Relaxed structures: amorphous Si63.5Mg36.5 oxide

A learned potential made each cell by melting and quenching, and set its density. DFT then relaxed only the atoms.

A cell of the glass (Mg11O49Si19), relaxed in r2SCAN:
79
Lattice="10.1992 0 0 0 10.1992 0 0 0 10.1992" pbc="T T T"
Si 8.038 7.646 0.009
O 7.867 1.257 0.208
Mg 3.614 1.455 0.243
Si 1.609 3.712 0.154
Mg 9.867 1.42 0.288
Mg 0.811 6.723 0.786
O 9.049 6.681 0.837
O 0.574 9.854 0.827
O 0.694 4.808 0.886
O 4.59 5.261 0.858
O 5.558 0.262 0.996
O 2.162 2.473 1.029
O 7.509 8.808 1
Mg 8.763 4.67 1.087
Si 7.238 0.176 1.225
O 4.627 7.91 1.369
O 3.188 10.045 1.625
Si 4.702 9.411 1.936
O 9.844 2.504 2.003
Si 4.565 6.405 1.955
Si 1.589 9.747 2.04
O 1.516 8.192 2.604
O 7.736 0.421 2.738
O 7.347 3.974 2.706
O 3.166 6.28 2.794
O 5.833 6.16 2.907
Si 0.801 2.203 3.122
O 1.268 0.633 3.179
Mg 8.106 2.251 3.348
O 5.291 9.55 3.415
O 2.061 3.118 3.603
Si 6.177 4.699 3.571
O 4.738 3.866 3.666
Si 2.297 7.27 3.744
Mg 7.327 9.385 4.349
O 9.892 2.244 4.416
Si 3.389 3.438 4.526
Mg 4.987 0.859 4.595
O 1.196 6.431 4.562
O 3.188 8.161 4.727
O 6.747 1.737 4.855
O 6.683 5.123 5.054
O 7.791 7.655 5.339
O 3.814 2.154 5.39
O 2.868 4.643 5.479
O 0.116 4.41 5.762
Si 1.432 5.344 5.767
Si 10.005 2.839 5.935
Si 6.778 6.52 5.887
O 5.305 7.216 5.995
Si 4.128 8.329 6.083
O 4.647 9.851 6.147
O 7.98 10.153 6.156
Si 7.375 1.447 6.339
O 8.59 2.538 6.643
O 1.078 2.185 6.684
Mg 8.831 8.538 6.918
Mg 4.271 1.334 7.172
O 1.541 5.985 7.224
O 0.585 8.448 7.205
O 7.344 6.034 7.349
O 3.226 8.005 7.384
O 6.268 1.682 7.521
Si 1.734 7.489 7.792
Si 1.244 1.744 8.236
O 2.809 1.362 8.528
O 5.284 4.947 8.545
O 0.136 0.688 8.656
Si 6.814 5.478 8.782
O 8.696 8.338 8.92
O 0.666 2.98 9.212
Mg 0.287 9.089 9.166
Mg 6.796 2.484 9.263
O 1.551 7.554 9.413
O 7.658 4.293 9.528
O 2.819 4.368 9.465
Si 4.403 4.322 9.759
O 6.751 6.753 9.781
O 4.952 2.816 9.982

A cell of the glass (Mg11O49Si19), relaxed in r2SCAN:
79
Lattice="10.1992 0 0 0 10.1992 0 0 0 10.1992" pbc="T T T"
O 4.426 5.885 0.073
Mg 1.961 2.04 0.289
O 8.394 2.891 0.62
Si 1.119 5.059 0.624
Si 7.406 4.153 0.78
O 9.384 0.326 0.936
O 1.971 6.439 0.937
O 4.133 8.19 1.047
O 7.966 5.648 1.066
Si 3.541 6.665 1.198
Si 5.676 8.669 1.303
O 9.016 8.11 1.488
O 3.838 3.597 1.852
O 6.434 3.799 2.022
O 0.65 4.41 1.982
Si 8.007 6.912 2.082
O 5.582 10.096 2.054
O 1.808 1.662 2.23
O 6.532 7.584 2.187
Si 9.543 9.533 2.261
Mg 2.057 3.532 2.85
Si 5.088 3.47 2.84
O 3.771 6.31 2.778
O 0.897 9.475 2.751
Si 1.839 0.483 3.323
O 8.589 9.878 3.442
Si 4.942 0.403 3.472
O 5.129 2.016 3.54
O 8.517 6.42 3.514
O 3.37 10.179 3.567
O 4.949 4.477 4.162
Si 4.391 6.072 4.243
O 5.742 9.999 4.712
O 1.279 0.996 4.816
O 2.232 3.417 4.755
Si 9.206 5.832 4.835
O 0.599 6.128 4.8
O 5.397 7.085 4.853
Mg 7.653 0.006 4.985
O 8.825 4.238 4.995
O 3.182 5.782 5.367
Si 1.559 2.329 5.709
Mg 3.924 3.893 5.938
O 7.98 1.71 6.014
Si 1.738 6.332 5.955
Mg 5.301 8.597 5.997
O 8.62 6.652 6.11
Si 8.744 3.121 6.185
O 1.957 7.914 6.307
O 0.174 2.818 6.537
O 7.192 8.87 6.754
O 2.753 2.379 6.888
O 5.087 1.031 7.333
O 5.265 4.257 7.32
O 1.29 5.518 7.27
Si 7.907 7.485 7.288
O 8.029 3.928 7.447
Mg 6.936 0.838 7.575
O 4.259 8.12 7.604
O 2.651 10.189 7.608
Si 2.682 8.557 7.68
Si 3.618 1.268 7.88
Si 6.643 4.666 7.983
O 6.798 6.362 7.953
Mg 0.764 3.897 8.423
O 8.946 7.871 8.45
Mg 0.462 6.877 8.648
O 1.889 8.067 8.942
O 8.109 0.816 9.08
Mg 5.212 7.289 9.068
O 3.577 1.922 9.358
O 0.283 2.111 9.45
O 6.516 4.223 9.582
O 0.011 5.317 9.672
Mg 8.311 9.123 9.832
Mg 4.111 3.906 10.014
O 2.125 4.018 9.978
O 6.386 8.664 10.044
Si 9.099 1.615 10.087

A cell of the glass (Mg11O49Si19), relaxed in r2SCAN:
79
Lattice="10.1992 0 0 0 10.1992 0 0 0 10.1992" pbc="T T T"
Mg 7.459 6.314 0.011
O 5.046 0.81 0.051
O 3.811 6.469 0.069
O 0.792 7.105 0.105
Si 3.386 0.935 0.22
O 7.402 2.22 0.617
O 2.689 9.782 0.776
O 7.102 9.765 0.811
O 1.189 4.219 0.852
Si 6.402 1.015 1.009
Si 2.779 3.692 1.313
O 3.004 2.056 1.376
O 6.053 6.187 1.413
Si 0.051 7.297 1.505
Si 4.444 6.257 1.599
O 8.574 7.114 1.563
O 3.875 4.754 2.083
O 0.142 8.818 2.076
Mg 8.346 9.092 2.217
Si 0.637 4.549 2.382
Mg 1.549 10.098 2.37
O 5.879 1.211 2.492
O 9.395 3.888 2.647
O 0.591 6.146 2.581
O 3.968 7.367 2.614
O 1.899 3.714 3.009
Mg 7.205 6.47 2.979
O 6.773 8.311 3.841
O 0.911 0.901 3.932
Si 6.044 1.871 3.978
O 7.511 2.604 3.976
Si 8.72 3.645 4.127
O 8.679 9.899 4.112
Mg 4.007 4.491 4.217
O 4.794 2.764 4.286
Mg 4.8 7.725 4.313
O 7.945 5.121 4.379
O 5.566 5.881 4.527
Mg 1.58 2.736 4.79
O 6.235 0.54 4.919
Si 7.26 9.5 4.88
Si 10.093 0.155 4.983
O 9.875 3.371 5.17
O 0.6 8.909 5.327
O 2.588 4.466 5.539
Si 6.763 5.412 5.517
O 4.046 8.033 5.99
O 1.177 6.546 6.16
O 9.563 0.868 6.27
O 6.337 4.088 6.298
O 7.38 8.994 6.411
O 7.433 6.433 6.55
O 1.898 2.036 6.605
Si 0.744 8.002 6.65
Si 1.852 5.198 6.761
O 3.8 0.26 6.855
Mg 10.186 2.486 7.116
Si 3.576 8.892 7.217
Si 7.918 7.77 7.338
Si 3.18 1.631 7.436
O 4.368 2.756 7.464
O 9.529 7.868 7.456
O 0.753 4.37 7.594
O 1.934 8.594 7.644
Si 5.7 3.6 7.701
O 2.914 5.728 7.94
O 6.857 2.772 8.429
O 5.349 4.94 8.602
O 4.208 8.644 8.698
O 7.248 7.757 8.813
O 2.768 1.342 8.999
O 9.461 2.566 9.001
Si 3.838 5.241 9.145
Mg 0.106 4.414 9.38
Si 8.029 3.036 9.535
Mg 5.93 9.083 9.46
Mg 2.44 8.113 9.725
O 8.313 4.623 9.851
O 3.369 3.939 9.962

A cell of the glass (Mg11O49Si19), relaxed in r2SCAN:
79
Lattice="10.1992 0 0 0 10.1992 0 0 0 10.1992" pbc="T T T"
Si 5.093 8.567 0.295
O 4.504 10.044 0.447
Mg 0.319 0.297 0.739
O 5.565 5.679 0.701
O 7.931 0.022 1.093
O 9.489 4.099 1.25
Si 10 7.29 1.427
Mg 8.444 1.942 1.556
O 8.462 6.961 1.838
O 5.128 7.953 1.815
O 10.188 8.83 1.798
Mg 7.764 5.054 1.924
Si 4.916 6.359 2.025
O 6.979 3.196 2.144
O 0.035 1.498 2.284
O 3.391 6.014 2.411
O 0.871 6.416 2.364
Mg 8.315 8.901 2.523
Mg 0.195 4.525 2.999
O 5.812 5.782 3.238
O 2.391 1.083 3.291
Si 2.194 6.647 3.321
O 5.102 1.801 3.464
Si 6.55 2.532 3.536
Si 0.869 1.649 3.624
O 7.765 1.432 3.77
O 8.68 4.978 3.759
O 2.678 8.129 3.787
O 1.004 3.185 4.125
Si 3.715 1.337 4.181
O 8.192 9.202 4.504
O 1.792 5.821 4.631
O 0.021 0.773 4.748
O 6.653 3.614 4.782
Si 5.395 6.053 4.82
O 5.092 7.686 4.849
Si 8.613 0.546 4.897
Si 3.666 8.541 5.041
O 4.02 10.111 4.958
Si 7.824 4.74 5.059
O 3.352 2.376 5.334
O 4.362 5.106 5.521
O 6.927 6.117 5.46
Mg 2.195 4 5.617
Mg 6.941 8.248 5.722
O 8.175 1.034 6.363
O 8.601 4.355 6.382
Mg 1.533 6.783 6.393
O 3.031 8.063 6.416
O 6.229 9.578 6.817
Mg 3.915 1.531 6.972
Mg 5.138 3.967 6.999
O 0.863 5.044 6.995
O 5.781 2.06 7.059
Si 6.795 0.808 7.253
Si 9.536 5.032 7.52
O 3.244 3.333 7.693
O 9.008 6.594 7.767
O 0.934 7.994 7.85
O 3.594 0.219 8.245
O 5.548 5.433 8.19
Mg 2.657 8.726 8.289
Si 9.835 7.653 8.714
O 7.211 0.748 8.836
O 9.18 4.223 8.851
O 9.003 8.991 9.129
Si 2.848 3.518 9.255
Si 4.738 5.854 9.452
O 4.206 7.491 9.555
O 1.317 3.581 9.699
O 3.422 4.958 9.739
Si 3.325 0.613 9.799
O 6.556 8.55 9.843
Si 7.678 9.732 9.769
Si 9.949 3.411 10.022
O 9.53 1.872 10.059
O 3.457 2.213 10.058
O 0.11 6.907 10.083
O 1.952 10.035 10.058

A cell of the glass (Mg11O49Si19), relaxed in r2SCAN:
79
Lattice="10.1992 0 0 0 10.1992 0 0 0 10.1992" pbc="T T T"
Si 2.184 1.909 0.027
Si 4.245 8.631 0.025
Mg 3.831 4.004 0.144
O 2.679 8.29 0.284
O 1.772 0.473 0.633
Si 6.108 6.205 0.635
O 0.023 8.812 0.645
O 5.599 4.638 0.663
Mg 6.99 3.086 0.765
O 9.809 5.894 0.772
Mg 9.017 0.221 1.091
O 2.305 3.083 1.125
O 4.865 9.557 1.219
O 7.067 1.1 1.362
Mg 9.509 7.423 1.878
Si 5.715 0.509 1.981
O 9.802 1.894 2.143
O 6.399 6.723 2.164
O 4.776 1.813 2.274
O 7.58 3.498 2.655
O 8.705 9.175 2.722
Mg 1.417 2.579 2.769
Si 8.717 2.498 3.159
Mg 7.331 5.361 3.254
O 6.214 9.824 3.311
O 9.256 5.947 3.402
O 4.07 4.085 3.577
Si 4.242 2.417 3.727
O 1.531 4.603 3.731
Si 7.795 9.87 3.825
Mg 5.716 7.801 3.884
O 2.738 1.826 4.019
O 8.298 1.222 4.183
Si 0.003 4.997 4.248
O 9.632 3.387 4.273
Si 2.992 4.923 4.46
O 3.105 6.551 4.475
O 5.193 1.859 4.849
O 6.38 6.133 4.775
O 4.353 8.686 5.15
O 7.609 8.966 5.154
Mg 3.99 0.467 5.452
O 0.187 5.604 5.739
Si 3.205 7.688 5.707
Mg 9.432 1.947 5.88
O 3.084 4.403 6.013
O 1.907 8.622 6.008
O 8.023 4.697 6.337
Si 6.784 5.765 6.293
O 0.771 0.791 6.422
Si 8.002 8.562 6.7
O 9.602 8.706 6.805
Si 9.552 4.861 6.936
O 0.059 3.405 7.027
O 3.514 6.802 7.027
O 7.395 7.107 6.972
Si 0.843 9.459 6.954
O 5.512 5.142 7.072
O 3.629 1.228 7.218
O 8.162 1.801 7.238
Mg 1.941 2.42 7.183
Si 3.892 5.222 7.266
O 7.233 9.525 7.726
Si 7.515 0.818 8.3
O 9.537 5.642 8.329
O 1.297 9.376 8.51
Si 4.469 0.943 8.56
O 3.377 4.534 8.577
O 6.025 1.389 8.718
Mg 9.509 2.492 8.771
O 4.364 9.546 8.889
O 1.241 2.246 9
O 8.61 0.84 9.486
O 3.773 1.87 9.73
O 8.465 3.793 9.847
Si 8.864 5.385 9.826
O 7.451 6.252 9.927
Si 1.381 9.222 10.129
O 5.01 7.212 10.157

A cell of the glass (Mg11O49Si19), relaxed in r2SCAN:
79
Lattice="10.1992 0 0 0 10.1992 0 0 0 10.1992" pbc="T T T"
Si 7.299 2.248 0.022
Mg 7.407 5.44 0.418
Si 0.411 4.94 0.473
O 4.028 10.055 0.509
O 0.849 0.847 0.712
Si 4.674 8.605 0.775
O 7.713 3.482 0.938
O 6.319 8.639 0.898
O 8.893 9.341 0.934
Si 0.294 9.548 0.914
O 6.964 0.959 0.972
O 9.289 5.507 1.175
O 3.35 2.454 1.257
Si 7.406 9.692 1.482
O 1.448 4.321 1.564
Mg 2.714 6.606 1.621
Mg 2.676 0.655 1.784
Si 2.847 3.69 2.111
O 3.872 4.997 2.078
O 4.025 8.004 2.13
O 6.537 5.497 2.188
O 0.986 9.143 2.349
Mg 8.234 4.491 2.63
Si 5.241 5.19 3.104
O 1.4 6.838 3.106
O 7.467 9.578 3.1
O 3.319 0.656 3.579
O 2.481 3.364 3.649
O 5.306 3.679 3.747
Si 1.122 8.515 3.893
O 9.476 5.137 4.073
Mg 4.546 8.031 4.072
O 6.216 1.315 4.246
O 4.937 6.226 4.237
Si 0.509 6.167 4.313
O 7.741 3.531 4.424
O 2.681 8.573 4.586
Si 7.069 10.174 4.564
O 0.932 10.139 4.702
Si 2.599 0.041 4.821
Si 6.227 2.849 4.768
O 0.05 7.661 4.831
O 0.26 3.072 5.049
Si 1.773 3.737 5.03
O 1.55 5.328 5.247
O 6.067 9.002 5.243
Si 9.018 3.95 5.438
O 8.226 0.354 5.59
Mg 9.952 1.196 5.904
O 2.609 3.115 6.246
O 3.061 0.527 6.28
O 5.938 2.871 6.35
O 8.976 5.267 6.506
O 8.709 2.821 6.648
Si 6.255 8.627 6.914
O 7.535 7.575 7
Si 2.506 1.766 7.196
Mg 7.248 1.47 7.298
O 4.89 7.818 7.271
O 0.959 1.451 7.559
Si 8.517 6.447 7.577
O 6.451 9.962 7.728
Mg 4.815 3.591 7.832
O 2.409 7.35 8.074
O 4.309 5.38 8.242
O 9.927 7.06 8.156
Mg 8.818 3.837 8.3
Si 4.003 6.924 8.312
O 3.473 2.138 8.398
O 7.835 5.532 8.736
Si 1.084 7.349 8.985
O 8.463 1.931 9.107
O 5.986 2.576 9.303
Mg 0.296 1.903 9.373
O 0.199 3.896 9.462
O 4.279 7.469 9.863
O 0.897 8.694 9.869
Mg 4.41 1.611 9.988
O 1.364 6.228 10.179
